Relaxed structures: Ta(110) on ZrO2(001) (baddeleyite structure)

The metal film is strained to fit the substrate, and the learned potential PET-MAD placed it. DFT then relaxed the substrate's upper half and the film's two nearest planes, with the rest of the film rigid.

The substrate's slab alone (48 O and 24 Zr atoms), relaxed in r2SCAN+rVV10:
72
Lattice="0 5.2324 0 -15.392 0 0 0 0 29.8666" pbc="T T F"
O -13.89 1.522 5.5
O -8.759 1.522 5.5
O -3.629 1.522 5.5
O -11.561 4.196 5.853
O -6.431 4.196 5.853
O -1.3 4.196 5.853
Zr -15.112 0.241 6.418
Zr -9.981 0.241 6.418
Zr -4.851 0.241 6.418
Zr -12.736 2.785 6.655
Zr -7.605 2.785 6.655
Zr -2.474 2.785 6.655
O -11.226 1.551 7.164
O -6.096 1.551 7.164
O -0.965 1.551 7.164
O -14.319 3.913 7.59
O -9.188 3.913 7.59
O -4.058 3.913 7.59
O -13.962 1.223 8.071
O -8.831 1.223 8.071
O -3.7 1.223 8.071
O -11.979 3.55 8.598
O -6.849 3.55 8.598
O -1.718 3.55 8.598
Zr -10.307 2.394 9.004
Zr -5.176 2.394 9.004
Zr -0.045 2.394 9.004
Zr -13.178 4.996 9.369
Zr -8.047 4.996 9.369
Zr -2.917 4.996 9.369
O -11.52 0.945 9.763
O -6.389 0.945 9.763
O -1.259 0.945 9.763
O -14.768 3.881 10.402
O -9.638 3.881 10.402
O -4.507 3.881 10.402
O -14.316 1.329 10.714
O -9.185 1.329 10.714
O -4.054 1.329 10.714
O -12.39 4.274 11.239
O -7.26 4.274 11.239
O -2.129 4.274 11.239
Zr -10.753 0.237 11.675
Zr -5.622 0.237 11.675
Zr -0.491 0.237 11.675
Zr -13.614 2.849 12.033
Zr -8.484 2.849 12.033
Zr -3.353 2.849 12.033
O -11.955 1.673 12.448
O -6.824 1.673 12.448
O -1.694 1.673 12.448
O -15.086 4.016 12.957
O -9.956 4.016 12.957
O -4.825 4.016 12.957
O -14.745 1.33 13.477
O -9.614 1.33 13.477
O -4.484 1.33 13.477
O -12.686 3.705 13.861
O -7.555 3.705 13.861
O -2.425 3.705 13.861
Zr -11.193 2.454 14.391
Zr -6.062 2.454 14.391
Zr -0.931 2.454 14.391
Zr -13.939 5.005 14.624
Zr -8.808 5.005 14.624
Zr -3.678 5.005 14.624
O -12.371 1.054 15.202
O -7.24 1.054 15.202
O -2.109 1.054 15.202
O -15.166 3.724 15.535
O -10.035 3.724 15.535
O -4.904 3.724 15.535

The strained film alone (44 Ta atoms), relaxed in r2SCAN+rVV10:
44
Lattice="0 5.2324 0 -15.392 0 0 0 0 29.8666" pbc="T T F"
Ta -0.656 0.008 17.569
Ta -13.249 0.483 17.569
Ta -10.45 0.959 17.569
Ta -7.652 1.435 17.569
Ta -4.853 1.91 17.569
Ta -2.055 2.386 17.569
Ta -14.648 2.862 17.569
Ta -11.85 3.337 17.569
Ta -9.051 3.813 17.569
Ta -6.253 4.288 17.569
Ta -3.454 4.764 17.569
Ta -8.351 0.006 19.892
Ta -5.553 0.482 19.892
Ta -2.754 0.957 19.892
Ta -15.348 1.433 19.892
Ta -12.549 1.909 19.892
Ta -9.751 2.384 19.892
Ta -6.952 2.86 19.892
Ta -4.154 3.336 19.892
Ta -1.355 3.811 19.892
Ta -13.948 4.287 19.892
Ta -11.15 4.763 19.892
Ta -0.654 0.003 22.254
Ta -13.248 0.479 22.254
Ta -10.449 0.955 22.254
Ta -7.651 1.43 22.254
Ta -4.852 1.906 22.254
Ta -2.054 2.382 22.254
Ta -14.647 2.857 22.254
Ta -11.849 3.333 22.254
Ta -9.05 3.808 22.254
Ta -6.252 4.284 22.254
Ta -3.453 4.76 22.254
Ta -8.35 0.003 24.584
Ta -5.552 0.479 24.584
Ta -2.753 0.954 24.584
Ta -15.347 1.43 24.584
Ta -12.548 1.906 24.584
Ta -9.75 2.381 24.584
Ta -6.951 2.857 24.584
Ta -4.153 3.333 24.584
Ta -1.354 3.808 24.584
Ta -13.947 4.284 24.584
Ta -11.149 4.76 24.584
